Relaxed structures: F-43m CdSe(110) on P42/nmc HgI2(001)

3 cells of CdSe(110) on 4 of HgI2(001), with [001] along [110]; the film is strained by +1.9% and −3.9% in the plane and +0.5% along its normal. The learned potential PET-MAD placed the film on the substrate, for up to three pairs of terminations. DFT then relaxed up to 6 Å on each side of the interface, with the rest of the substrate held and the rest of the film rigid, and the same atoms of each slab alone.

The interface (33 Cd, 16 Hg, 32 I and 33 Se atoms), relaxed in r2SCAN+rVV10:
114
Lattice="4.4026 4.4026 0 -8.8052 8.8052 0 0 0 60.48" pbc="T T F"
I -2.188 4.402 6.514
I 2.215 4.402 6.514
I -6.59 8.805 6.514
I -2.188 8.805 6.514
Hg -4.388 4.395 8.286
Hg 0.015 4.395 8.286
Hg -8.79 8.798 8.286
Hg -4.388 8.798 8.286
I 0.012 2.2 10.051
I -4.391 6.602 10.051
I 0.012 6.602 10.051
I -4.391 11.005 10.051
I -2.201 4.403 12.698
I 2.201 4.403 12.698
I -6.604 8.805 12.698
I -2.201 8.805 12.698
Hg -2.201 2.201 14.468
Hg 2.201 2.201 14.468
Hg -6.604 6.604 14.468
Hg -2.201 6.604 14.468
I 0 2.201 16.238
I -4.403 6.604 16.238
I 0 6.604 16.238
I -4.403 11.007 16.238
I -2.201 4.403 18.984
I 2.201 4.403 18.984
I -6.604 8.805 18.984
I -2.201 8.805 18.984
Hg 0 0 20.754
Hg -4.403 4.403 20.754
Hg 0 4.403 20.754
Hg -4.403 8.805 20.754
I 0 2.201 22.524
I -4.403 6.604 22.524
I 0 6.604 22.524
I -4.403 11.007 22.524
I 2.21 4.418 25.105
I -2.258 4.394 25.158
I -6.606 8.731 25.237
I -2.242 8.839 25.294
Hg 2.179 2.223 26.849
Hg -2.29 6.553 26.947
Hg 2.216 6.579 26.912
Hg -6.59 6.607 27.117
I -0.015 6.526 28.64
I 0.015 2.26 28.655
I -4.513 11.06 28.733
I -4.374 6.591 28.852
Se 3.325 5.107 31.86
Se 0.484 8.127 31.925
Se -2.469 11.025 31.882
Cd 0.936 5.69 32.593
Cd -1.936 8.623 32.609
Cd -4.899 11.512 32.556
Cd -0.107 1.671 34.082
Cd -5.942 7.567 34.132
Cd -3.009 4.644 34.182
Se -0.398 4.292 34.298
Se -3.325 7.263 34.301
Se -6.288 10.177 34.273
Se 3.304 5.074 36.363
Cd 0.692 5.38 36.449
Se 0.351 7.994 36.393
Se -2.586 10.954 36.371
Cd -5.207 11.262 36.436
Cd -2.256 8.346 36.462
Cd -0.081 1.703 38.576
Se -0.407 4.313 38.576
Cd -3.016 4.638 38.576
Se -3.342 7.248 38.576
Cd -5.951 7.573 38.576
Se -6.277 10.183 38.576
Se 3.262 5.047 40.748
Cd 0.653 5.372 40.748
Se 0.327 7.982 40.748
Cd -2.282 8.307 40.748
Se -2.608 10.917 40.748
Cd -5.217 11.242 40.748
Cd -0.081 1.703 42.92
Se -0.407 4.313 42.92
Cd -3.016 4.638 42.92
Se -3.342 7.248 42.92
Cd -5.951 7.573 42.92
Se -6.277 10.183 42.92
Se 3.262 5.047 45.092
Cd 0.653 5.372 45.092
Se 0.327 7.982 45.092
Cd -2.282 8.307 45.092
Se -2.608 10.917 45.092
Cd -5.217 11.242 45.092
Cd -0.081 1.703 47.264
Se -0.407 4.313 47.264
Cd -3.016 4.638 47.264
Se -3.342 7.248 47.264
Cd -5.951 7.573 47.264
Se -6.277 10.183 47.264
Cd 0.697 5.4 49.373
Cd -2.238 8.335 49.373
Cd -5.173 11.27 49.373
Se 3.307 5.078 49.478
Se 0.372 8.013 49.478
Se -2.563 10.948 49.478
Se -0.388 4.313 51.531
Se -3.323 7.248 51.531
Se -6.258 10.184 51.531
Cd -0.063 1.703 51.737
Cd -2.998 4.638 51.737
Cd -5.933 7.573 51.737
Cd 1.008 5.694 53.193
Cd -1.928 8.629 53.193
Cd -4.863 11.564 53.193
Se 3.391 5.144 53.969
Se 0.456 8.079 53.969
Se -2.479 11.014 53.969

The strained slab of F-43m CdSe(110) alone (33 Cd and 33 Se atoms), relaxed in r2SCAN+rVV10:
66
Lattice="4.4026 4.4026 0 -8.8052 8.8052 0 0 0 35.84" pbc="T T F"
Se 3.377 5.148 6.876
Se 0.441 8.079 6.871
Se -2.495 11.014 6.873
Cd -4.879 11.567 7.65
Cd 0.992 5.696 7.651
Cd -1.943 8.63 7.651
Cd -0.075 1.702 9.108
Cd -3.009 4.639 9.1
Cd -5.945 7.574 9.101
Se -0.401 4.312 9.313
Se -3.337 7.247 9.314
Se -6.271 10.182 9.314
Se 3.29 5.076 11.364
Se 0.358 8.014 11.361
Se -2.577 10.947 11.361
Cd 0.681 5.403 11.469
Cd -2.252 8.336 11.469
Cd -5.186 11.27 11.47
Cd -0.096 1.702 13.576
Se -0.422 4.311 13.576
Cd -3.031 4.637 13.576
Se -3.357 7.247 13.576
Cd -5.966 7.572 13.576
Se -6.292 10.182 13.576
Se 3.247 5.045 15.748
Cd 0.637 5.371 15.748
Se 0.311 7.98 15.748
Cd -2.298 8.306 15.748
Se -2.623 10.915 15.748
Cd -5.233 11.241 15.748
Cd -0.096 1.702 17.92
Se -0.422 4.311 17.92
Cd -3.031 4.637 17.92
Se -3.357 7.247 17.92
Cd -5.966 7.572 17.92
Se -6.292 10.182 17.92
Se 3.247 5.045 20.092
Cd 0.637 5.371 20.092
Se 0.311 7.98 20.092
Cd -2.298 8.306 20.092
Se -2.623 10.915 20.092
Cd -5.233 11.241 20.092
Cd -0.096 1.702 22.264
Se -0.422 4.311 22.264
Cd -3.031 4.637 22.264
Se -3.357 7.247 22.264
Cd -5.966 7.572 22.264
Se -6.292 10.182 22.264
Cd 0.682 5.399 24.373
Cd -2.253 8.334 24.373
Cd -5.189 11.269 24.373
Se 3.292 5.077 24.478
Se 0.357 8.012 24.478
Se -2.578 10.947 24.478
Se -0.403 4.312 26.531
Se -3.338 7.247 26.531
Se -6.273 10.182 26.531
Cd -0.078 1.702 26.737
Cd -3.013 4.637 26.737
Cd -5.949 7.572 26.737
Cd 0.992 5.692 28.193
Cd -1.943 8.627 28.193
Cd -4.878 11.563 28.193
Se 3.376 5.142 28.969
Se 0.441 8.077 28.969
Se -2.494 11.012 28.969
